Relaxed structures from a DFT study of interstitial Co at the Lomer edge dislocation in Ge (Fd-3m)

They can include metastable forms and reference structures, such as a clean host or a free molecule. Learned potentials proposed many of the starting structures, and made any amorphous part.

The defect in the perfect supercell (CoGe576, net moment 1 μB), relaxed in r2SCAN:
577
Lattice="20.8635 -19.6703 0 20.8635 19.6703 0 0 0 16.0607" pbc="T T T"
Ge 20.866 -17.209 0.002
Ge 23.184 -16.389 0.002
Ge 16.229 -13.928 0.002
Ge 23.185 -13.931 0.001
Ge 18.548 -13.11 0.002
Ge 25.503 -13.111 0
Ge 11.592 -10.652 0.002
Ge 18.547 -10.652 0.001
Ge 25.501 -10.652 0.001
Ge 13.91 -9.833 0.002
Ge 20.865 -9.833 0.001
Ge 27.817 -9.822 0.013
Ge 13.91 -7.375 0.002
Ge 20.865 -7.374 0.001
Ge 27.821 -7.365 0.002
Ge 9.274 -6.555 0.002
Ge 16.229 -6.556 0.001
Ge 23.183 -6.554 0.001
Ge 30.14 -6.55 0.003
Ge 9.274 -4.097 0.002
Ge 16.229 -4.098 0.001
Ge 23.183 -4.096 0.001
Ge 30.127 -4.092 0.006
Ge 37.093 -4.105 0.006
Ge 4.637 -3.276 0.002
Ge 11.592 -3.278 0.001
Ge 18.547 -3.278 0.001
Ge 25.501 -3.275 0.001
Ge 32.435 -3.249 0.037
Ge 4.637 -0.818 0.002
Ge 11.592 -0.82 0.001
Ge 18.547 -0.82 0.001
Ge 25.501 -0.817 0.001
Ge 32.451 -0.795 0.01
Ge 39.41 -0.817 0.003
Ge 0.002 0.003 0.003
Ge 6.955 0.001 0.001
Ge 13.911 -0.002 0.001
Ge 20.865 0.001 0.001
Ge 27.819 0.004 0.002
Ge 34.775 0.009 0.005
Ge 6.956 2.459 0.001
Ge 13.912 2.455 0.001
Ge 20.865 2.46 0.001
Ge 27.819 2.462 0.002
Ge 34.774 2.467 0.003
Ge 9.274 3.277 0.001
Ge 16.23 3.274 0.002
Ge 23.183 3.281 0.002
Ge 30.136 3.285 0.003
Ge 37.093 3.284 0.003
Ge 16.231 5.731 0.002
Ge 23.183 5.739 0.002
Ge 30.136 5.743 0.002
Ge 18.547 6.556 0.001
Ge 25.5 6.56 0.002
Ge 32.455 6.561 0.002
Ge 11.582 8.993 0.022
Ge 18.548 9.015 0.003
Ge 25.501 9.018 0.003
Ge 13.929 9.814 0.01
Ge 20.865 9.837 0.003
Ge 27.819 9.838 0.003
Ge 20.866 12.295 0.005
Ge 27.819 12.296 0.003
Ge 23.183 13.115 0.003
Ge 23.183 15.574 0.003
Ge 18.546 16.393 0.004
Ge 19.706 -16.389 2.01
Ge 19.707 -13.931 2.009
Ge 26.663 -13.93 2.007
Ge 15.07 -13.11 2.01
Ge 22.025 -13.111 2.009
Ge 15.07 -10.652 2.01
Ge 22.024 -10.653 2.009
Ge 28.978 -10.651 2.014
Ge 10.432 -9.832 2.01
Ge 17.388 -9.833 2.009
Ge 24.342 -9.832 2.009
Ge 31.292 -9.825 2.015
Ge 10.433 -7.374 2.01
Ge 17.388 -7.376 2.009
Ge 24.342 -7.373 2.009
Ge 31.297 -7.368 2.008
Ge 12.751 -6.555 2.009
Ge 19.706 -6.555 2.009
Ge 26.659 -6.551 2.009
Ge 33.612 -6.55 2.006
Ge 5.797 -4.096 2.01
Ge 12.751 -4.097 2.009
Ge 19.706 -4.097 2.009
Ge 26.658 -4.092 2.011
Ge 33.615 -4.092 2.022
Ge 8.115 -3.277 2.01
Ge 15.07 -3.279 2.009
Ge 22.024 -3.276 2.009
Ge 28.974 -3.269 2.014
Ge 35.934 -3.275 2.01
Ge 1.162 -0.816 2.01
Ge 8.115 -0.819 2.009
Ge 15.07 -0.821 2.008
Ge 22.024 -0.818 2.009
Ge 28.976 -0.812 2.012
Ge 35.934 -0.816 2.01
Ge 3.48 0.003 2.01
Ge 10.433 0 2.009
Ge 17.388 -0.002 2.009
Ge 24.342 0.003 2.009
Ge 31.291 0.016 2.017
Ge 38.252 0.004 2.01
Ge 3.48 2.462 2.009
Ge 10.434 2.458 2.008
Ge 17.389 2.456 2.01
Ge 24.342 2.461 2.009
Ge 31.294 2.471 2.013
Ge 38.252 2.462 2.01
Ge 5.798 3.281 2.008
Ge 12.752 3.276 2.007
Ge 19.706 3.279 2.009
Ge 26.659 3.282 2.01
Ge 33.614 3.285 2.011
Ge 12.753 5.735 2.003
Ge 19.706 5.737 2.009
Ge 26.66 5.74 2.01
Ge 33.615 5.742 2.01
Ge 8.119 6.56 2.006
Ge 15.069 6.558 2.006
Ge 22.023 6.559 2.01
Ge 28.977 6.561 2.01
Ge 15.075 9.021 2.032
Ge 22.024 9.017 2.011
Ge 28.978 9.019 2.01
Ge 17.393 9.843 2.01
Ge 24.342 9.838 2.01
Ge 17.389 12.301 2.006
Ge 24.342 12.296 2.011
Ge 19.708 13.118 2.013
Ge 26.66 13.116 2.01
Ge 19.708 15.576 2.011
Ge 22.025 16.396 2.011
Ge 20.866 -17.209 4.017
Ge 23.184 -16.389 4.016
Ge 16.229 -13.93 4.017
Ge 23.185 -13.931 4.016
Ge 18.547 -13.111 4.017
Ge 25.503 -13.111 4.015
Ge 11.592 -10.651 4.018
Ge 18.547 -10.653 4.017
Ge 25.5 -10.653 4.017
Ge 13.91 -9.833 4.017
Ge 20.865 -9.834 4.016
Ge 27.817 -9.832 4.019
Ge 13.91 -7.375 4.017
Ge 20.865 -7.375 4.016
Ge 27.818 -7.373 4.016
Ge 9.274 -6.554 4.017
Ge 16.229 -6.557 4.016
Ge 23.182 -6.554 4.016
Ge 30.136 -6.553 4.017
Ge 9.274 -4.096 4.017
Ge 16.23 -4.099 4.015
Ge 23.182 -4.096 4.017
Ge 30.136 -4.094 4.019
Ge 37.092 -4.096 4.018
Ge 4.638 -3.276 4.018
Ge 11.592 -3.277 4.016
Ge 18.547 -3.278 4.016
Ge 25.499 -3.274 4.018
Ge 32.452 -3.269 4.024
Ge 4.638 -0.817 4.017
Ge 11.593 -0.82 4.016
Ge 18.547 -0.82 4.017
Ge 25.5 -0.816 4.017
Ge 32.454 -0.811 4.02
Ge 39.411 -0.817 4.018
Ge 0.002 0.003 4.017
Ge 6.956 0.002 4.017
Ge 13.911 -0.001 4.016
Ge 20.865 0.001 4.016
Ge 27.817 0.006 4.019
Ge 34.773 0.004 4.018
Ge 6.957 2.461 4.016
Ge 13.912 2.457 4.014
Ge 20.865 2.46 4.016
Ge 27.818 2.464 4.019
Ge 34.774 2.463 4.018
Ge 9.275 3.28 4.015
Ge 16.229 3.278 4.016
Ge 23.182 3.281 4.017
Ge 30.135 3.287 4.021
Ge 37.092 3.282 4.018
Ge 9.275 5.739 4.014
Ge 16.229 5.737 4.015
Ge 23.183 5.739 4.017
Ge 30.136 5.744 4.019
Ge 11.593 6.559 4.01
Ge 18.547 6.558 4.017
Ge 25.5 6.56 4.017
Ge 32.455 6.561 4.018
Ge 11.588 9.018 4.017
Ge 18.548 9.016 4.018
Ge 25.501 9.018 4.018
Ge 13.902 9.848 4.027
Ge 20.866 9.838 4.018
Ge 27.818 9.839 4.018
Ge 13.907 12.306 4.016
Ge 20.867 12.296 4.019
Ge 27.819 12.297 4.018
Ge 16.228 13.116 4.015
Ge 23.184 13.116 4.019
Ge 23.184 15.575 4.018
Ge 18.547 16.395 4.018
Ge 19.706 -16.39 6.025
Ge 19.706 -13.931 6.024
Ge 26.661 -13.932 6.023
Ge 15.069 -13.111 6.025
Ge 22.024 -13.112 6.024
Ge 15.069 -10.653 6.025
Ge 22.023 -10.653 6.024
Ge 28.977 -10.653 6.025
Ge 10.433 -9.832 6.025
Ge 17.388 -9.834 6.024
Ge 24.34 -9.833 6.024
Ge 10.433 -7.374 6.025
Ge 17.387 -7.376 6.024
Ge 24.341 -7.375 6.023
Ge 31.297 -7.374 6.023
Ge 12.751 -6.555 6.024
Ge 19.705 -6.557 6.023
Ge 26.659 -6.554 6.024
Ge 33.613 -6.55 6.026
Ge 5.797 -4.095 6.025
Ge 12.752 -4.098 6.024
Ge 19.706 -4.099 6.023
Ge 26.659 -4.095 6.025
Ge 33.613 -4.092 6.029
Ge 8.115 -3.276 6.025
Ge 15.071 -3.281 6.022
Ge 22.023 -3.277 6.024
Ge 28.977 -3.276 6.027
Ge 35.932 -3.275 6.025
Ge 1.161 -0.817 6.025
Ge 8.116 -0.818 6.024
Ge 15.072 -0.824 6.021
Ge 22.024 -0.818 6.024
Ge 28.978 -0.817 6.025
Ge 35.933 -0.817 6.025
Ge 3.479 0.002 6.025
Ge 10.434 0.001 6.023
Ge 17.388 0 6.024
Ge 24.341 0.004 6.024
Ge 31.295 0.006 6.027
Ge 38.251 0.003 6.025
Ge 3.479 2.461 6.024
Ge 10.434 2.459 6.022
Ge 17.388 2.46 6.024
Ge 24.342 2.462 6.024
Ge 31.295 2.464 6.026
Ge 38.251 2.461 6.025
Ge 5.797 3.28 6.024
Ge 12.752 3.278 6.021
Ge 19.706 3.28 6.024
Ge 26.659 3.283 6.026
Ge 33.614 3.282 6.025
Ge 12.752 5.737 6.017
Ge 19.706 5.738 6.024
Ge 26.66 5.741 6.025
Ge 33.615 5.74 6.025
Ge 8.115 6.559 6.022
Ge 15.07 6.559 6.022
Ge 22.024 6.559 6.025
Ge 28.976 6.564 6.025
Ge 15.069 9.018 6.029
Ge 22.023 9.018 6.027
Ge 28.977 9.021 6.025
Ge 10.431 9.837 6.024
Ge 17.387 9.838 6.025
Ge 24.341 9.838 6.026
Ge 17.387 12.296 6.023
Ge 24.343 12.296 6.026
Ge 19.705 13.116 6.025
Ge 26.66 13.117 6.026
Ge 19.706 15.575 6.025
Ge 22.024 16.395 6.025
Ge 20.865 -17.21 8.032
Ge 23.183 -16.39 8.032
Ge 16.229 -13.931 8.032
Ge 23.183 -13.932 8.031
Ge 18.547 -13.112 8.032
Ge 25.501 -13.112 8.031
Ge 11.592 -10.651 8.032
Ge 18.546 -10.653 8.032
Ge 25.499 -10.654 8.031
Ge 13.91 -9.833 8.032
Ge 20.864 -9.834 8.032
Ge 27.816 -9.833 8.031
Ge 13.91 -7.375 8.032
Ge 20.863 -7.375 8.03
Ge 27.816 -7.374 8.032
Ge 9.274 -6.555 8.033
Ge 16.229 -6.556 8.031
Ge 23.18 -6.555 8.03
Ge 30.134 -6.556 8.029
Ge 9.274 -4.097 8.032
Ge 16.229 -4.099 8.031
Ge 23.182 -4.096 8.031
Ge 30.136 -4.096 8.035
Ge 37.092 -4.096 8.033
Ge 4.637 -3.276 8.033
Ge 11.592 -3.278 8.031
Ge 18.547 -3.28 8.03
Ge 25.499 -3.274 8.031
Ge 32.454 -3.275 8.037
Ge 4.638 -0.818 8.032
Ge 11.593 -0.82 8.03
Ge 18.548 -0.823 8.029
Ge 25.5 -0.816 8.031
Ge 32.455 -0.815 8.034
Ge 39.41 -0.817 8.033
Ge 0.001 0.002 8.033
Ge 6.956 0.001 8.032
Ge 13.912 -0.005 8.027
Ge 20.865 0.001 8.031
Ge 27.818 0.003 8.033
Ge 34.773 0.004 8.033
Ge 6.956 2.46 8.031
Ge 13.914 2.452 8.024
Ge 20.866 2.459 8.031
Ge 27.819 2.462 8.032
Ge 34.773 2.462 8.033
Ge 9.274 3.279 8.03
Ge 16.228 3.281 8.031
Ge 23.183 3.281 8.032
Ge 30.134 3.288 8.03
Ge 37.092 3.281 8.033
Ge 9.275 5.737 8.029
Ge 16.227 5.742 8.032
Ge 23.183 5.739 8.032
Ge 30.136 5.745 8.031
Ge 11.593 6.554 8.025
Ge 18.546 6.559 8.031
Ge 25.501 6.56 8.033
Ge 32.455 6.561 8.032
Ge 11.593 9.014 8.027
Ge 18.543 9.017 8.034
Ge 25.501 9.018 8.033
Ge 13.909 9.838 8.039
Ge 20.862 9.837 8.034
Ge 27.819 9.839 8.033
Ge 13.91 12.297 8.032
Ge 20.864 12.296 8.033
Ge 27.819 12.297 8.033
Ge 16.228 13.116 8.031
Ge 23.182 13.116 8.033
Ge 23.183 15.574 8.033
Ge 18.546 16.395 8.033
Ge 19.706 -16.39 10.04
Ge 19.706 -13.931 10.04
Ge 26.66 -13.933 10.038
Ge 15.07 -13.11 10.04
Ge 22.024 -13.112 10.039
Ge 15.07 -10.652 10.04
Ge 22.023 -10.653 10.039
Ge 28.975 -10.656 10.037
Ge 10.433 -9.832 10.04
Ge 17.388 -9.833 10.04
Ge 24.341 -9.833 10.039
Ge 10.433 -7.374 10.04
Ge 17.388 -7.375 10.039
Ge 24.339 -7.374 10.037
Ge 31.295 -7.381 10.033
Ge 12.751 -6.555 10.04
Ge 19.706 -6.556 10.039
Ge 26.655 -6.552 10.038
Ge 33.608 -6.561 10.04
Ge 5.796 -4.096 10.04
Ge 12.752 -4.098 10.039
Ge 19.706 -4.098 10.039
Ge 26.658 -4.094 10.038
Ge 33.616 -4.099 10.044
Ge 8.114 -3.278 10.04
Ge 15.07 -3.28 10.038
Ge 22.023 -3.277 10.039
Ge 28.977 -3.277 10.043
Ge 35.932 -3.275 10.04
Ge 1.161 -0.818 10.04
Ge 8.115 -0.82 10.039
Ge 15.071 -0.822 10.036
Ge 22.024 -0.818 10.039
Ge 28.978 -0.817 10.04
Ge 35.932 -0.816 10.04
Ge 3.478 0.002 10.04
Ge 10.433 -0.001 10.038
Ge 17.389 -0.004 10.036
Ge 24.341 0.003 10.039
Ge 31.291 0.016 10.034
Ge 38.251 0.003 10.04
Ge 3.479 2.46 10.039
Ge 10.433 2.457 10.037
Ge 17.391 2.452 10.034
Ge 24.342 2.461 10.039
Ge 31.294 2.472 10.037
Ge 38.251 2.462 10.04
Ge 5.797 3.279 10.039
Ge 12.755 3.267 10.03
Ge 19.706 3.278 10.038
Ge 26.659 3.282 10.04
Ge 33.614 3.285 10.039
Ge 12.758 5.721 10.024
Ge 19.707 5.737 10.037
Ge 26.66 5.74 10.04
Ge 33.615 5.742 10.04
Ge 8.115 6.556 10.037
Ge 15.068 6.563 10.042
Ge 22.024 6.558 10.039
Ge 28.977 6.562 10.04
Ge 22.024 9.017 10.039
Ge 28.978 9.02 10.04
Ge 10.429 9.833 10.03
Ge 17.382 9.837 10.043
Ge 24.342 9.838 10.04
Ge 17.386 12.296 10.039
Ge 24.342 12.296 10.04
Ge 19.705 13.117 10.041
Ge 26.659 13.116 10.04
Ge 19.706 15.575 10.041
Ge 22.024 16.394 10.041
Ge 15.059 9.028 10.058
Ge 20.865 -17.21 12.047
Ge 23.183 -16.39 12.047
Ge 16.229 -13.928 12.047
Ge 23.183 -13.932 12.047
Ge 18.548 -13.11 12.047
Ge 25.501 -13.112 12.046
Ge 11.592 -10.652 12.048
Ge 18.547 -10.652 12.047
Ge 25.501 -10.654 12.046
Ge 13.91 -9.833 12.047
Ge 20.865 -9.833 12.047
Ge 27.817 -9.827 12.042
Ge 13.911 -7.375 12.047
Ge 20.865 -7.375 12.047
Ge 27.819 -7.37 12.042
Ge 9.274 -6.555 12.048
Ge 16.229 -6.556 12.047
Ge 23.183 -6.554 12.046
Ge 30.144 -6.571 12.043
Ge 9.274 -4.097 12.047
Ge 16.229 -4.098 12.046
Ge 23.183 -4.096 12.046
Ge 30.135 -4.107 12.049
Ge 37.09 -4.099 12.047
Ge 4.636 -3.277 12.048
Ge 11.592 -3.278 12.047
Ge 18.547 -3.278 12.046
Ge 25.5 -3.275 12.046
Ge 32.44 -3.251 12.03
Ge 4.636 -0.82 12.047
Ge 11.592 -0.82 12.046
Ge 18.547 -0.82 12.046
Ge 25.501 -0.817 12.047
Ge 32.45 -0.796 12.039
Ge 39.41 -0.817 12.048
Ge 0.001 0.002 12.047
Ge 6.954 -0.002 12.047
Ge 13.912 -0.004 12.044
Ge 20.865 0.001 12.046
Ge 27.818 0.004 12.047
Ge 34.774 0.009 12.046
Ge 6.954 2.456 12.046
Ge 13.913 2.452 12.041
Ge 20.865 2.46 12.046
Ge 27.819 2.463 12.047
Ge 34.774 2.467 12.047
Ge 9.271 3.273 12.045
Ge 16.233 3.268 12.04
Ge 23.182 3.281 12.047
Ge 30.136 3.285 12.047
Ge 37.093 3.284 12.047
Ge 9.272 5.73 12.044
Ge 16.235 5.723 12.036
Ge 23.183 5.739 12.047
Ge 30.137 5.743 12.048
Ge 11.596 6.525 12.03
Ge 18.549 6.555 12.045
Ge 25.5 6.56 12.047
Ge 32.455 6.561 12.048
Ge 11.575 8.978 12.031
Ge 18.548 9.013 12.045
Ge 25.501 9.018 12.048
Ge 20.866 9.836 12.047
Ge 27.818 9.839 12.048
Ge 20.865 12.294 12.047
Ge 27.819 12.296 12.048
Ge 23.183 13.115 12.048
Ge 23.182 15.573 12.048
Ge 18.545 16.393 12.049
Ge 13.883 9.836 12.09
Ge 13.9 12.311 12.063
Ge 16.23 13.11 12.053
Ge 33.622 -6.371 14.033
Ge 12.759 5.721 14.038
Ge 15.078 6.528 14.044
Ge 10.427 9.813 14.039
Ge 19.71 -16.384 14.055
Ge 19.709 -13.927 14.055
Ge 26.663 -13.93 14.053
Ge 15.07 -13.11 14.055
Ge 22.026 -13.109 14.054
Ge 15.07 -10.652 14.055
Ge 22.026 -10.651 14.054
Ge 28.962 -10.645 14.061
Ge 10.432 -9.832 14.055
Ge 17.388 -9.833 14.055
Ge 24.343 -9.831 14.054
Ge 10.433 -7.374 14.055
Ge 17.388 -7.375 14.055
Ge 24.343 -7.373 14.054
Ge 31.306 -7.345 14.059
Ge 12.751 -6.555 14.055
Ge 19.706 -6.555 14.054
Ge 26.661 -6.554 14.052
Ge 5.796 -4.097 14.055
Ge 12.751 -4.097 14.054
Ge 19.706 -4.097 14.054
Ge 26.66 -4.095 14.054
Ge 33.611 -3.958 14.068
Ge 8.114 -3.278 14.055
Ge 15.07 -3.279 14.054
Ge 22.024 -3.276 14.054
Ge 28.978 -3.275 14.054
Ge 35.96 -3.248 14.06
Ge 1.16 -0.818 14.056
Ge 8.114 -0.82 14.055
Ge 15.07 -0.821 14.053
Ge 22.024 -0.818 14.054
Ge 28.978 -0.816 14.054
Ge 35.943 -0.794 14.055
Ge 3.478 0.002 14.055
Ge 10.432 -0.002 14.054
Ge 17.388 -0.001 14.054
Ge 24.341 0.003 14.054
Ge 31.294 0.009 14.055
Ge 38.26 0.015 14.056
Ge 3.479 2.461 14.055
Ge 10.432 2.456 14.053
Ge 17.389 2.457 14.053
Ge 24.342 2.461 14.055
Ge 31.295 2.467 14.056
Ge 38.256 2.471 14.055
Ge 5.798 3.28 14.054
Ge 12.753 3.266 14.05
Ge 19.706 3.279 14.054
Ge 26.659 3.282 14.055
Ge 33.614 3.284 14.056
Ge 19.706 5.737 14.054
Ge 26.66 5.74 14.055
Ge 33.615 5.742 14.055
Ge 8.12 6.561 14.052
Ge 22.024 6.559 14.055
Ge 28.977 6.561 14.056
Ge 15.084 8.982 14.064
Ge 22.024 9.017 14.056
Ge 28.978 9.019 14.056
Ge 17.394 9.833 14.054
Ge 24.342 9.837 14.056
Ge 17.393 12.29 14.053
Ge 24.342 12.296 14.056
Ge 19.709 13.114 14.057
Ge 26.66 13.116 14.056
Ge 19.705 15.573 14.057
Ge 22.023 16.393 14.056
Co 12.557 11.016 14.404
Ge 11.602 6.538 16.044
Ge 9.277 5.736 16.058
Ge 13.901 12.324 16.054
Ge 16.225 13.102 16.053
